Relaxed structures from a DFT study of Si on Ru's site at the basal ⟨a⟩ edge dislocation in Ru (P63/mmc)

They can include metastable forms and reference structures, such as a clean host or a free molecule. Learned potentials proposed many of the starting structures, and made any amorphous part.

The defect in the dipole's cell (Ru743Si), relaxed in PBEsol with the first 496 atoms held:
744
Lattice="41.8698 0 0 0.0729 25.5336 2.3305 0 0 9.3219" pbc="T T T"
Ru 9.901 5.577 0.554
Ru 4.471 1.298 0.74
Ru 15.733 1.311 0.733
Ru 7.262 1.406 0.698
Ru 10.095 1.443 0.69
Ru 12.938 1.419 0.696
Ru 4.173 5.471 0.749
Ru 16.022 5.474 0.738
Ru 7.103 5.578 0.681
Ru 13.245 5.621 0.669
Ru 24.102 0.865 0.804
Ru 21.319 1.009 0.784
Ru 1.676 1.15 0.764
Ru 18.534 1.159 0.763
Ru 29.698 4.915 0.788
Ru 26.981 4.971 0.786
Ru 24.264 5.072 0.781
Ru 37.849 5.077 0.781
Ru 21.541 5.201 0.775
Ru 40.57 5.202 0.775
Ru 1.43 5.335 0.768
Ru 18.815 5.339 0.767
Ru 8.628 3.496 1.405
Ru 11.547 3.532 1.365
Ru 0.19 3.17 1.537
Ru 20.036 3.173 1.536
Ru 2.963 3.311 1.514
Ru 17.249 3.324 1.504
Ru 5.788 3.47 1.456
Ru 14.428 3.473 1.461
Ru 31.063 7.032 1.546
Ru 25.691 7.139 1.548
Ru 28.376 7.061 1.546
Ru 33.751 7.065 1.547
Ru 36.436 7.144 1.549
Ru 25.809 11.398 1.529
Ru 23.187 11.537 1.545
Ru 23.345 15.846 1.531
Ru 25.554 2.906 1.566
Ru 22.799 3.031 1.552
Ru 23.013 7.254 1.551
Ru 39.115 7.257 1.551
Ru 20.35 7.39 1.56
Ru 41.782 7.389 1.557
Ru 2.553 7.53 1.575
Ru 17.712 7.539 1.58
Ru 5.15 7.698 1.622
Ru 15.136 7.723 1.636
Ru 20.576 11.691 1.563
Ru 41.578 11.687 1.561
Ru 2.316 11.837 1.58
Ru 17.971 11.848 1.583
Ru 4.92 11.984 1.602
Ru 15.368 11.998 1.605
Ru 7.533 12.089 1.621
Ru 10.146 12.115 1.636
Ru 12.755 12.094 1.623
Ru 20.738 16.004 1.55
Ru 18.112 16.15 1.561
Ru 4.835 16.262 1.568
Ru 7.493 16.35 1.574
Ru 15.468 16.273 1.569
Ru 10.153 16.38 1.577
Ru 12.812 16.356 1.575
Ru 7.663 7.888 1.708
Ru 12.62 7.874 1.74
Ru 10.159 7.818 1.769
Ru 11.422 5.6 2.842
Ru 8.68 5.588 2.918
Ru 8.665 1.425 3.028
Ru 11.523 1.447 3.008
Ru 14.332 1.374 3.049
Ru 5.598 5.536 3.048
Ru 25.491 0.802 3.143
Ru 22.711 0.936 3.125
Ru 19.927 1.083 3.104
Ru 3.072 1.224 3.084
Ru 17.135 1.235 3.081
Ru 5.876 1.366 3.051
Ru 28.34 4.937 3.118
Ru 31.057 4.91 3.119
Ru 25.622 5.018 3.114
Ru 36.492 5.023 3.114
Ru 22.904 5.135 3.109
Ru 39.209 5.138 3.109
Ru 0.062 5.268 3.103
Ru 20.179 5.269 3.102
Ru 2.804 5.402 3.094
Ru 17.424 5.408 3.087
Ru 14.637 5.551 3.055
Ru 28.409 9.181 3.082
Ru 31.069 9.156 3.08
Ru 33.728 9.185 3.083
Ru 25.753 9.265 3.088
Ru 36.386 9.271 3.089
Ru 23.11 9.389 3.096
Ru 39.031 9.393 3.096
Ru 20.483 9.535 3.108
Ru 41.662 9.532 3.106
Ru 2.405 9.682 3.123
Ru 17.877 9.694 3.126
Ru 23.251 13.691 3.074
Ru 20.646 13.848 3.094
Ru 2.259 13.991 3.11
Ru 18.035 14.002 3.112
Ru 4.883 14.128 3.126
Ru 15.413 14.139 3.127
Ru 7.516 14.218 3.138
Ru 12.781 14.225 3.141
Ru 10.149 14.255 3.145
Ru 23.505 17.998 3.076
Ru 20.871 18.149 3.099
Ru 18.208 18.285 3.106
Ru 4.784 18.389 3.108
Ru 15.529 18.399 3.109
Ru 7.47 18.469 3.11
Ru 10.157 18.503 3.111
Ru 12.845 18.476 3.11
Ru 21.185 22.365 3.122
Ru 18.419 22.509 3.104
Ru 4.67 22.621 3.091
Ru 15.664 22.633 3.09
Ru 7.418 22.709 3.08
Ru 10.166 22.745 3.076
Ru 12.916 22.717 3.08
Ru 4.992 9.849 3.151
Ru 15.295 9.866 3.158
Ru 7.577 9.971 3.202
Ru 10.145 9.992 3.228
Ru 12.716 9.982 3.209
Ru 10.095 3.496 3.707
Ru 12.965 3.523 3.729
Ru 4.374 3.387 3.818
Ru 15.847 3.402 3.819
Ru 7.219 3.535 3.766
Ru 6.004 24.78 3.836
Ru 14.339 24.794 3.835
Ru 8.776 24.852 3.818
Ru 11.563 24.857 3.816
Ru 26.929 2.857 3.902
Ru 24.178 2.965 3.89
Ru 21.42 3.101 3.875
Ru 40.679 3.101 3.876
Ru 1.574 3.241 3.858
Ru 18.645 3.248 3.851
Ru 29.719 7.038 3.877
Ru 32.407 7.041 3.877
Ru 27.032 7.095 3.877
Ru 35.094 7.098 3.878
Ru 24.351 7.192 3.88
Ru 37.776 7.198 3.88
Ru 21.679 7.32 3.885
Ru 40.451 7.322 3.884
Ru 1.236 7.458 3.894
Ru 19.028 7.463 3.896
Ru 3.858 7.61 3.922
Ru 16.419 7.627 3.931
Ru 27.124 11.348 3.852
Ru 24.496 11.463 3.868
Ru 21.881 11.614 3.884
Ru 1.012 11.762 3.901
Ru 19.273 11.769 3.903
Ru 3.618 11.914 3.922
Ru 16.671 11.926 3.925
Ru 6.225 12.043 3.942
Ru 14.065 12.057 3.946
Ru 22.046 15.927 3.871
Ru 19.427 16.079 3.886
Ru 3.511 16.205 3.895
Ru 16.792 16.215 3.895
Ru 6.163 16.311 3.901
Ru 14.141 16.321 3.902
Ru 8.823 16.374 3.906
Ru 11.482 16.376 3.906
Ru 22.414 20.2 3.89
Ru 19.677 20.339 3.882
Ru 3.369 20.455 3.876
Ru 16.955 20.466 3.876
Ru 6.086 20.557 3.871
Ru 8.803 20.618 3.868
Ru 11.521 20.618 3.868
Ru 14.239 20.567 3.871
Ru 22.684 24.381 3.895
Ru 19.899 24.53 3.872
Ru 3.228 24.663 3.855
Ru 17.116 24.674 3.852
Ru 6.408 7.809 3.983
Ru 13.884 7.835 4.021
Ru 8.841 12.116 3.961
Ru 11.449 12.112 3.962
Ru 8.9 7.882 4.086
Ru 11.399 7.853 4.086
Ru 10.269 5.571 5.209
Ru 13.051 5.58 5.301
Ru 21.319 1.009 5.445
Ru 1.677 1.151 5.426
Ru 18.533 1.158 5.423
Ru 4.471 1.296 5.399
Ru 15.732 1.314 5.398
Ru 7.263 1.408 5.362
Ru 10.099 1.441 5.35
Ru 12.938 1.415 5.354
Ru 29.699 4.918 5.45
Ru 26.981 4.971 5.446
Ru 24.264 5.072 5.442
Ru 37.85 5.078 5.442
Ru 21.542 5.2 5.436
Ru 40.57 5.203 5.437
Ru 1.424 5.335 5.429
Ru 18.805 5.34 5.428
Ru 4.2 5.466 5.408
Ru 16.055 5.485 5.403
Ru 6.974 5.611 5.356
Ru 27.08 9.217 5.416
Ru 29.738 9.161 5.411
Ru 32.398 9.161 5.412
Ru 35.058 9.222 5.416
Ru 24.429 9.324 5.422
Ru 37.711 9.328 5.423
Ru 21.794 9.461 5.431
Ru 40.349 9.462 5.431
Ru 1.101 9.605 5.444
Ru 19.177 9.613 5.447
Ru 24.552 13.614 5.393
Ru 21.949 13.77 5.415
Ru 19.341 13.926 5.434
Ru 3.57 14.062 5.449
Ru 22.193 18.076 5.422
Ru 19.542 18.219 5.433
Ru 3.444 18.335 5.437
Ru 16.87 18.346 5.438
Ru 6.126 18.435 5.439
Ru 14.188 18.442 5.44
Ru 8.813 18.493 5.441
Ru 11.502 18.498 5.441
Ru 19.799 22.439 5.442
Ru 3.295 22.563 5.428
Ru 17.041 22.574 5.428
Ru 6.044 22.671 5.416
Ru 8.793 22.734 5.408
Ru 11.54 22.739 5.406
Ru 14.29 22.681 5.415
Ru 24.102 0.865 5.465
Ru 3.703 9.761 5.466
Ru 16.585 9.782 5.469
Ru 6.28 9.925 5.505
Ru 14.003 9.938 5.516
Ru 16.725 14.076 5.45
Ru 6.198 14.183 5.463
Ru 8.833 14.246 5.474
Ru 14.098 14.19 5.466
Ru 11.465 14.251 5.474
Ru 22.573 22.291 5.466
Ru 8.864 9.995 5.552
Ru 11.425 9.997 5.553
Ru 8.654 3.524 6.037
Ru 5.778 3.46 6.131
Ru 11.563 3.492 6.06
Ru 14.411 3.491 6.104
Ru 10.173 24.868 6.145
Ru 25.555 2.905 6.227
Ru 22.8 3.03 6.213
Ru 0.189 3.17 6.199
Ru 20.034 3.174 6.195
Ru 2.968 3.313 6.171
Ru 17.253 3.323 6.17
Ru 31.063 7.032 6.207
Ru 25.691 7.139 6.209
Ru 28.375 7.061 6.207
Ru 33.75 7.065 6.208
Ru 36.436 7.144 6.209
Ru 23.013 7.254 6.212
Ru 39.115 7.258 6.212
Ru 20.35 7.39 6.219
Ru 41.782 7.389 6.219
Ru 2.556 7.528 6.234
Ru 17.717 7.541 6.242
Ru 25.809 11.4 6.19
Ru 23.187 11.538 6.206
Ru 20.576 11.691 6.224
Ru 41.578 11.687 6.222
Ru 2.316 11.837 6.241
Ru 17.971 11.849 6.244
Ru 23.345 15.846 6.192
Ru 20.739 16.005 6.21
Ru 18.112 16.15 6.222
Ru 4.835 16.262 6.229
Ru 7.493 16.349 6.235
Ru 15.468 16.273 6.23
Ru 10.152 16.38 6.238
Ru 12.812 16.356 6.235
Ru 21.04 20.27 6.215
Ru 18.316 20.404 6.209
Ru 4.727 20.509 6.204
Ru 15.597 20.52 6.204
Ru 7.445 20.594 6.2
Ru 10.162 20.626 6.198
Ru 12.879 20.6 6.2
Ru 24.083 24.305 6.236
Ru 21.291 24.456 6.213
Ru 18.507 24.604 6.193
Ru 4.617 24.726 6.174
Ru 15.727 24.736 6.174
Ru 7.388 24.823 6.159
Ru 12.949 24.831 6.153
Ru 5.148 7.696 6.282
Ru 15.139 7.734 6.302
Ru 4.92 11.984 6.263
Ru 15.369 11.998 6.266
Ru 7.533 12.088 6.28
Ru 10.145 12.115 6.297
Ru 12.755 12.094 6.286
Ru 10.139 7.82 6.431
Ru 7.669 7.877 6.381
Ru 12.633 7.89 6.387
Ru 8.727 5.606 7.514
Ru 11.46 5.591 7.553
Ru 3.073 1.223 7.745
Ru 17.135 1.237 7.741
Ru 5.872 1.363 7.715
Ru 8.673 1.441 7.674
Ru 11.529 1.432 7.689
Ru 14.325 1.382 7.705
Ru 5.578 5.539 7.727
Ru 14.614 5.551 7.693
Ru 28.409 9.181 7.743
Ru 31.068 9.156 7.74
Ru 33.728 9.184 7.744
Ru 25.753 9.266 7.749
Ru 23.251 13.691 7.735
Ru 23.509 18.001 7.739
Ru 7.418 22.709 7.742
Ru 10.167 22.744 7.737
Ru 12.915 22.716 7.74
Ru 25.493 0.8 7.807
Ru 22.712 0.935 7.785
Ru 19.926 1.083 7.765
Ru 28.34 4.937 7.779
Ru 31.057 4.91 7.78
Ru 25.622 5.018 7.775
Ru 36.492 5.023 7.775
Ru 22.904 5.135 7.77
Ru 39.209 5.138 7.77
Ru 0.06 5.268 7.764
Ru 20.178 5.269 7.763
Ru 2.807 5.401 7.752
Ru 17.427 5.41 7.752
Ru 36.386 9.271 7.75
Ru 23.109 9.389 7.757
Ru 39.031 9.393 7.757
Ru 20.483 9.535 7.768
Ru 41.662 9.532 7.768
Ru 2.405 9.682 7.783
Ru 17.878 9.694 7.788
Ru 4.992 9.846 7.812
Ru 15.296 9.871 7.82
Ru 20.646 13.849 7.755
Ru 2.259 13.991 7.771
Ru 18.035 14.002 7.772
Ru 4.883 14.127 7.786
Ru 15.413 14.14 7.789
Ru 7.516 14.219 7.8
Ru 12.781 14.225 7.801
Ru 10.149 14.255 7.806
Ru 20.871 18.149 7.758
Ru 18.207 18.285 7.767
Ru 4.785 18.389 7.769
Ru 15.53 18.399 7.77
Ru 7.469 18.47 7.771
Ru 10.158 18.503 7.772
Ru 12.845 18.476 7.771
Ru 21.182 22.366 7.782
Ru 18.419 22.508 7.765
Ru 4.671 22.622 7.751
Ru 15.664 22.633 7.752
Ru 7.572 9.978 7.861
Ru 10.147 9.992 7.889
Ru 12.711 9.979 7.872
Ru 7.233 3.523 8.403
Ru 10.09 3.501 8.373
Ru 12.978 3.547 8.415
Ru 21.419 3.101 8.536
Ru 40.678 3.101 8.538
Ru 1.576 3.241 8.517
Ru 18.647 3.249 8.515
Ru 4.365 3.387 8.488
Ru 15.836 3.402 8.469
Ru 29.719 7.039 8.538
Ru 32.407 7.04 8.538
Ru 27.032 7.094 8.539
Ru 35.094 7.1 8.539
Ru 24.351 7.193 8.541
Ru 37.776 7.197 8.541
Ru 21.679 7.32 8.545
Ru 40.451 7.322 8.545
Ru 27.124 11.346 8.514
Ru 24.496 11.464 8.529
Ru 21.881 11.613 8.545
Ru 22.045 15.927 8.533
Ru 19.428 16.078 8.547
Ru 19.678 20.338 8.543
Ru 3.37 20.455 8.537
Ru 16.956 20.466 8.537
Ru 6.086 20.557 8.532
Ru 8.803 20.615 8.529
Ru 11.521 20.622 8.529
Ru 14.238 20.566 8.532
Ru 19.899 24.531 8.533
Ru 3.229 24.663 8.515
Ru 17.116 24.675 8.513
Ru 6.003 24.781 8.498
Ru 8.778 24.85 8.479
Ru 14.338 24.793 8.495
Ru 11.565 24.858 8.479
Ru 26.929 2.857 8.563
Ru 24.178 2.964 8.551
Ru 1.237 7.458 8.554
Ru 19.03 7.463 8.559
Ru 3.858 7.607 8.583
Ru 16.42 7.631 8.595
Ru 1.012 11.762 8.562
Ru 19.273 11.769 8.564
Ru 3.618 11.912 8.583
Ru 16.671 11.928 8.587
Ru 6.224 12.047 8.604
Ru 8.841 12.112 8.62
Ru 11.449 12.118 8.625
Ru 14.064 12.053 8.607
Ru 3.511 16.204 8.556
Ru 16.792 16.216 8.557
Ru 6.163 16.312 8.562
Ru 14.141 16.32 8.564
Ru 8.823 16.373 8.567
Ru 11.483 16.377 8.567
Ru 22.405 20.2 8.551
Ru 22.684 24.38 8.554
Ru 6.411 7.811 8.66
Ru 13.888 7.837 8.66
Ru 8.905 7.877 8.739
Ru 11.405 7.865 8.753
Ru 27.08 9.218 10.076
Ru 29.738 9.159 10.072
Ru 32.398 9.162 10.073
Ru 35.058 9.221 10.077
Ru 24.429 9.323 10.083
Ru 37.71 9.328 10.084
Ru 21.794 9.461 10.093
Ru 40.349 9.461 10.092
Ru 1.102 9.605 10.105
Ru 19.177 9.613 10.107
Ru 3.701 9.763 10.126
Ru 16.581 9.779 10.133
Ru 24.551 13.611 10.053
Ru 21.949 13.771 10.076
Ru 19.341 13.926 10.095
Ru 3.57 14.063 10.11
Ru 16.725 14.075 10.112
Ru 6.198 14.181 10.124
Ru 8.833 14.248 10.134
Ru 11.465 14.249 10.136
Ru 14.098 14.192 10.126
Ru 22.192 18.076 10.081
Ru 19.542 18.219 10.095
Ru 3.444 18.335 10.098
Ru 16.87 18.346 10.099
Ru 6.126 18.434 10.101
Ru 14.188 18.444 10.101
Ru 8.813 18.495 10.102
Ru 11.502 18.497 10.102
Ru 22.571 22.291 10.124
Ru 19.8 22.439 10.104
Ru 3.295 22.563 10.089
Ru 17.041 22.575 10.089
Ru 6.044 22.671 10.077
Ru 8.793 22.735 10.068
Ru 11.541 22.739 10.069
Ru 14.289 22.68 10.076
Ru 6.283 9.923 10.167
Ru 14.004 9.938 10.177
Ru 8.863 10.001 10.21
Ru 11.424 9.991 10.218
Ru 4.617 24.724 10.837
Ru 15.725 24.739 10.833
Ru 7.392 24.823 10.816
Ru 12.953 24.833 10.817
Ru 10.167 24.869 10.807
Ru 21.041 20.27 10.877
Ru 18.316 20.404 10.87
Ru 4.728 20.509 10.865
Ru 15.597 20.52 10.865
Ru 7.445 20.593 10.861
Ru 10.162 20.626 10.859
Ru 12.88 20.6 10.861
Ru 24.082 24.303 10.898
Ru 21.292 24.456 10.874
Ru 18.506 24.604 10.854
Ru 29.645 0.685 0.841
Ru 32.434 0.676 0.841
Ru 35.205 0.739 0.822
Ru 26.873 0.753 0.822
Ru 37.984 0.864 0.802
Ru 40.763 1.006 0.784
Ru 32.417 4.92 0.789
Ru 35.132 4.975 0.786
Ru 31.094 15.552 1.429
Ru 28.442 11.315 1.517
Ru 31.076 11.287 1.511
Ru 33.707 11.316 1.518
Ru 36.338 11.405 1.529
Ru 38.964 11.534 1.544
Ru 28.522 15.562 1.454
Ru 33.662 15.59 1.465
Ru 25.933 15.674 1.503
Ru 36.248 15.66 1.494
Ru 38.831 15.838 1.529
Ru 41.437 15.996 1.548
Ru 28.301 2.824 1.577
Ru 31.05 2.792 1.58
Ru 33.798 2.812 1.577
Ru 36.544 2.906 1.567
Ru 39.297 3.03 1.553
Ru 2.193 16.138 1.561
Ru 28.614 17.651 2.94
Ru 31.126 17.722 2.883
Ru 33.63 17.833 2.945
Ru 28.472 13.445 3.035
Ru 31.088 13.428 3.023
Ru 33.695 13.459 3.035
Ru 26.099 17.82 3.028
Ru 36.136 17.774 3.014
Ru 36.591 0.788 3.145
Ru 39.371 0.931 3.125
Ru 0.284 1.077 3.106
Ru 33.774 4.943 3.116
Ru 25.857 13.543 3.053
Ru 36.305 13.543 3.055
Ru 38.913 13.683 3.072
Ru 41.519 13.841 3.093
Ru 38.693 17.989 3.076
Ru 41.321 18.141 3.097
Ru 2.107 18.275 3.106
Ru 23.957 22.218 3.146
Ru 38.239 22.213 3.146
Ru 41.026 22.359 3.121
Ru 1.915 22.499 3.105
Ru 28.263 0.708 3.164
Ru 31.04 0.66 3.171
Ru 33.821 0.698 3.159
Ru 26.774 22.06 3.206
Ru 35.422 22.059 3.196
Ru 29.611 22.047 3.254
Ru 32.51 22.007 3.295
Ru 29.76 11.287 3.844
Ru 32.391 11.293 3.842
Ru 29.81 15.54 3.767
Ru 27.228 15.606 3.808
Ru 32.379 15.571 3.754
Ru 34.95 15.618 3.799
Ru 37.54 15.746 3.846
Ru 29.679 2.798 3.909
Ru 32.424 2.798 3.908
Ru 35.171 2.857 3.901
Ru 37.918 2.963 3.89
Ru 35.023 11.354 3.852
Ru 37.653 11.464 3.868
Ru 40.273 11.61 3.883
Ru 24.643 15.761 3.85
Ru 40.132 15.918 3.871
Ru 0.879 16.069 3.886
Ru 37.068 20.035 3.92
Ru 25.148 20.055 3.913
Ru 39.786 20.193 3.885
Ru 0.649 20.33 3.882
Ru 25.475 24.231 3.919
Ru 36.74 24.23 3.924
Ru 39.533 24.375 3.892
Ru 0.446 24.522 3.873
Ru 28.085 19.961 3.996
Si 34.259 19.989 4.005
Ru 28.259 24.13 3.961
Ru 31.093 24.094 3.967
Ru 33.932 24.094 3.963
Ru 30.791 19.929 4.129
Ru 29.847 17.662 5.241
Ru 32.343 17.675 5.24
Ru 32.387 13.429 5.349
Ru 27.355 17.71 5.314
Ru 34.846 17.723 5.304
Ru 40.762 1.005 5.445
Ru 32.417 4.915 5.449
Ru 35.132 4.973 5.446
Ru 29.779 13.427 5.357
Ru 27.16 13.481 5.373
Ru 35.003 13.489 5.369
Ru 37.609 13.613 5.393
Ru 40.215 13.763 5.414
Ru 0.954 13.916 5.433
Ru 24.809 17.915 5.391
Ru 37.396 17.9 5.389
Ru 39.996 18.068 5.422
Ru 0.775 18.209 5.433
Ru 0.536 22.43 5.443
Ru 29.648 0.684 5.498
Ru 32.434 0.676 5.498
Ru 35.207 0.738 5.48
Ru 26.873 0.75 5.481
Ru 37.982 0.859 5.464
Ru 33.943 21.956 5.545
Ru 25.359 22.14 5.495
Ru 36.835 22.129 5.498
Ru 39.633 22.284 5.464
Ru 28.212 22.017 5.58
Ru 31.082 22.026 5.6
Ru 28.513 15.55 6.119
Ru 31.094 15.557 6.089
Ru 33.657 15.561 6.099
Ru 28.301 2.824 6.236
Ru 31.051 2.79 6.241
Ru 33.798 2.82 6.238
Ru 36.544 2.905 6.226
Ru 39.297 3.03 6.213
Ru 28.442 11.314 6.177
Ru 31.075 11.283 6.172
Ru 33.706 11.319 6.177
Ru 36.339 11.4 6.19
Ru 38.964 11.536 6.205
Ru 25.933 15.677 6.164
Ru 36.239 15.685 6.154
Ru 38.829 15.839 6.193
Ru 41.437 15.996 6.209
Ru 2.193 16.138 6.222
Ru 23.786 20.129 6.23
Ru 38.403 20.123 6.231
Ru 41.158 20.262 6.215
Ru 2.009 20.395 6.21
Ru 38.133 24.293 6.237
Ru 40.924 24.449 6.214
Ru 1.838 24.594 6.195
Ru 26.561 19.989 6.261
Ru 35.651 19.958 6.268
Ru 29.678 24.086 6.304
Ru 32.532 24.099 6.287
Ru 35.324 24.147 6.268
Ru 26.873 24.168 6.269
Ru 29.672 19.933 6.479
Ru 32.353 19.911 6.475
Ru 33.594 17.643 7.587
Ru 28.615 17.656 7.594
Ru 31.091 17.718 7.559
Ru 28.47 13.442 7.698
Ru 31.083 13.425 7.682
Ru 33.69 13.449 7.692
Ru 25.855 13.542 7.714
Ru 36.307 13.54 7.71
Ru 38.912 13.685 7.734
Ru 26.096 17.823 7.69
Ru 36.102 17.799 7.695
Ru 38.684 17.991 7.735
Ru 28.257 0.713 7.82
Ru 31.043 0.67 7.832
Ru 33.819 0.702 7.824
Ru 36.593 0.8 7.8
Ru 39.372 0.932 7.785
Ru 0.283 1.077 7.767
Ru 33.774 4.938 7.778
Ru 41.518 13.841 7.753
Ru 41.318 18.141 7.758
Ru 2.108 18.275 7.766
Ru 23.961 22.216 7.811
Ru 38.24 22.21 7.808
Ru 41.022 22.358 7.782
Ru 1.916 22.499 7.766
Ru 29.637 22.018 7.946
Ru 32.543 22.045 7.921
Ru 35.382 22.022 7.867
Ru 26.769 22.07 7.853
Ru 29.806 15.539 8.426
Ru 32.37 15.548 8.432
Ru 29.759 11.291 8.504
Ru 32.39 11.29 8.506
Ru 35.023 11.356 8.514
Ru 37.653 11.464 8.527
Ru 40.273 11.61 8.544
Ru 27.222 15.601 8.471
Ru 34.95 15.596 8.461
Ru 24.645 15.764 8.51
Ru 37.535 15.753 8.503
Ru 40.13 15.92 8.532
Ru 0.878 16.07 8.547
Ru 39.787 20.192 8.549
Ru 0.648 20.33 8.542
Ru 0.446 24.522 8.534
Ru 29.676 2.8 8.57
Ru 32.424 2.797 8.572
Ru 35.171 2.856 8.564
Ru 37.92 2.965 8.551
Ru 27.946 19.92 8.643
Ru 25.179 20.062 8.577
Ru 37.019 20.053 8.576
Ru 28.263 24.128 8.617
Ru 31.098 24.098 8.626
Ru 33.939 24.113 8.625
Ru 25.476 24.233 8.583
Ru 36.726 24.212 8.58
Ru 39.532 24.373 8.555
Ru 33.958 19.946 8.709
Ru 31.235 19.973 8.793
Ru 29.849 17.657 9.895
Ru 32.362 17.711 9.9
Ru 34.853 17.685 9.95
Ru 29.78 13.422 10.018
Ru 32.391 13.435 10.02
Ru 27.161 13.486 10.036
Ru 34.997 13.492 10.036
Ru 27.354 17.712 9.989
Ru 37.389 17.902 10.039
Ru 37.611 13.609 10.051
Ru 40.215 13.764 10.074
Ru 0.955 13.916 10.093
Ru 24.81 17.913 10.052
Ru 39.995 18.07 10.082
Ru 0.774 18.21 10.093
Ru 39.631 22.283 10.126
Ru 0.535 22.43 10.103
Ru 28.206 22.004 10.216
Ru 25.367 22.14 10.166
Ru 36.823 22.124 10.162
Ru 33.958 22.013 10.254
Ru 31.058 22.061 10.267
Ru 35.612 19.942 10.91
Ru 26.586 19.993 10.942
Ru 23.783 20.127 10.888
Ru 38.397 20.122 10.888
Ru 41.158 20.262 10.876
Ru 2.008 20.395 10.87
Ru 26.877 24.166 10.931
Ru 35.331 24.165 10.926
Ru 38.131 24.298 10.895
Ru 40.925 24.45 10.875
Ru 1.837 24.594 10.855
Ru 29.659 24.121 10.954
Ru 32.524 24.09 10.967
Ru 29.628 19.958 11.064
Ru 32.355 19.956 11.135
